Relaxed structures: Im-3m Na(110) on Fm-3m Ir(111)

6 cells of Na(110) on 12 of Ir(111), with [1-13] along [2-31]; the film is strained by +3.4% and −0.6% in the plane and −1.4% along its normal. The learned potential PET-MAD placed the film on the substrate, for up to three pairs of terminations. DFT then relaxed up to 6 Å on each side of the interface, with the rest of the substrate held and the rest of the film rigid, and the same atoms of each slab alone.

The interface (Ir72Na24), relaxed in r2SCAN+rVV10:
96
Lattice="-1.355 7.0409 0 -10.8402 0 0 0 0 35.84" pbc="T T F"
Ir -9.481 0.781 6.718
Ir -6.771 0.781 6.718
Ir -4.061 0.781 6.718
Ir -1.351 0.781 6.718
Ir -10.836 3.128 6.718
Ir -8.126 3.128 6.718
Ir -5.416 3.128 6.718
Ir -2.706 3.128 6.718
Ir -9.481 5.475 6.718
Ir -6.771 5.475 6.718
Ir -4.061 5.475 6.718
Ir -1.351 5.475 6.718
Ir -10.838 1.563 8.882
Ir -8.127 1.563 8.882
Ir -5.417 1.563 8.882
Ir -2.707 1.563 8.882
Ir -9.482 3.91 8.882
Ir -6.772 3.91 8.882
Ir -4.062 3.91 8.882
Ir -1.352 3.91 8.882
Ir -10.838 6.257 8.882
Ir -8.127 6.257 8.882
Ir -5.417 6.257 8.882
Ir -2.707 6.257 8.882
Ir -8.13 0 11.084
Ir -5.42 0 11.084
Ir -2.71 0 11.084
Ir 0 0 11.084
Ir -9.485 2.347 11.084
Ir -6.775 2.347 11.084
Ir -4.065 2.347 11.084
Ir -1.355 2.347 11.084
Ir -10.84 4.694 11.084
Ir -8.13 4.694 11.084
Ir -5.42 4.694 11.084
Ir -2.71 4.694 11.084
Ir -9.473 0.787 13.291
Ir -6.76 0.785 13.296
Ir -4.052 0.787 13.298
Ir -1.346 0.787 13.293
Ir -10.827 3.139 13.295
Ir -8.116 3.139 13.296
Ir -5.406 3.137 13.301
Ir -2.698 3.137 13.3
Ir -9.469 5.48 13.293
Ir -6.76 5.481 13.297
Ir -4.054 5.481 13.296
Ir -1.344 5.479 13.293
Ir -10.841 1.577 15.479
Ir -8.126 1.568 15.475
Ir -5.415 1.565 15.504
Ir -2.711 1.575 15.51
Ir -9.482 3.924 15.524
Ir -6.771 3.921 15.521
Ir -4.062 3.917 15.528
Ir -1.354 3.92 15.53
Ir -10.838 6.255 15.489
Ir -8.124 6.255 15.518
Ir -5.418 6.263 15.518
Ir -2.71 6.259 15.497
Ir -10.829 0.028 17.63
Ir -8.146 0.017 17.644
Ir -9.473 2.333 17.64
Ir -6.787 2.331 17.647
Ir -5.417 0.015 17.694
Ir -2.683 0.022 17.672
Ir -4.071 2.345 17.687
Ir -1.333 2.35 17.676
Ir -10.84 4.718 17.702
Ir -8.123 4.695 17.716
Ir -5.412 4.704 17.698
Ir -2.707 4.715 17.699
Na -2.679 2.957 20.247
Na -9.956 3.234 20.268
Na -6.202 3.189 20.27
Na -1.521 6.331 20.301
Na -5.151 6.508 20.254
Na -8.551 6.562 20.258
Na -8.642 1.277 23.253
Na -5.024 1.275 23.297
Na -1.405 1.264 23.293
Na -7.508 4.796 23.333
Na -3.888 4.785 23.305
Na -11.117 4.789 23.37
Na -9.872 3.037 26.235
Na -6.259 3.037 26.235
Na -2.645 3.037 26.235
Na -8.743 6.557 26.235
Na -5.13 6.557 26.235
Na -1.516 6.557 26.235
Na -8.63 1.28 29.149
Na -5.016 1.28 29.149
Na -1.403 1.28 29.149
Na -11.114 4.801 29.149
Na -7.501 4.801 29.149
Na -3.887 4.801 29.149

The strained slab of Im-3m Na(110) alone (Na24), relaxed in r2SCAN+rVV10:
24
Lattice="-1.355 7.0409 0 -10.8402 0 0 0 0 22.4" pbc="T T F"
Na -9.878 3.042 6.856
Na -6.256 3.045 6.868
Na -2.64 3.038 6.856
Na -8.745 6.568 6.851
Na -5.136 6.562 6.861
Na -1.52 6.563 6.852
Na -8.629 1.283 9.718
Na -5.017 1.285 9.732
Na -1.402 1.283 9.722
Na -11.121 4.804 9.723
Na -7.511 4.811 9.722
Na -3.89 4.807 9.717
Na -9.877 3.046 12.635
Na -6.263 3.046 12.635
Na -2.65 3.046 12.635
Na -8.748 6.567 12.635
Na -5.134 6.567 12.635
Na -1.521 6.567 12.635
Na -8.634 1.29 15.549
Na -5.021 1.29 15.549
Na -1.408 1.29 15.549
Na -11.119 4.81 15.549
Na -7.505 4.81 15.549
Na -3.892 4.81 15.549
